Relaxed surfaces of AgLaO2 (R-3m)

Miller indices refer to the conventional cell with roughly a = 3.9 Å, c = 18.7 Å. A slab's termination, or an adsorbate's site, needn't be the most stable one. Unless it was free, the lattice is the bulk crystal's, which may come from another functional.

A (01-12) slab (5 Ag, 5 La and 10 O atoms), relaxed in r2SCAN:
20
Lattice="3.8184 0 0 0 6.535 0 0 0 29.4676" pbc="T T F"
O 0 2.318 8.054
La 1.909 1.127 8.576
Ag 0 4.234 8.699
O 0 6.207 9.199
O 1.909 1.256 10.916
Ag 1.909 3.187 11.59
La 0 6.416 11.604
O 1.909 5.094 12.313
O 0 0.154 14.037
Ag 0 2.073 14.734
La 1.909 5.34 14.734
O 0 3.992 15.431
O 1.909 5.587 17.154
Ag 1.909 0.959 17.878
La 0 4.265 17.864
O 1.909 2.89 18.551
O 0 4.474 20.269
Ag 0 6.447 20.768
La 1.909 3.019 20.892
O 0 1.828 21.414

A (01-12) slab (7 Ag, 7 La and 14 O atoms), relaxed in r2SCAN with the first 6 atoms held:
28
Lattice="3.8184 0 0 0 6.535 0 0 0 35.6935" pbc="T T F"
O 0 3.992 15.422
O 1.909 5.573 17.159
Ag 1.909 0.957 17.847
La 0 4.225 17.847
O 1.909 2.877 18.535
O 0 4.457 20.272
O 0 2.31 8.053
La 1.909 1.118 8.573
Ag 0 4.225 8.703
O 0 6.199 9.202
O 1.909 1.261 10.909
Ag 1.909 3.197 11.573
La 0 6.421 11.603
O 1.909 5.1 12.31
O 0 0.155 14.036
Ag 0 2.073 14.728
La 1.909 5.346 14.735
La 1.909 3.104 20.959
Ag 0 6.376 20.965
O 0 1.76 21.657
O 1.909 3.35 23.384
La 0 2.029 24.09
Ag 1.909 5.253 24.12
O 1.909 0.653 24.784
O 0 2.251 26.492
Ag 0 4.225 26.99
La 1.909 0.797 27.121
O 0 6.14 27.64
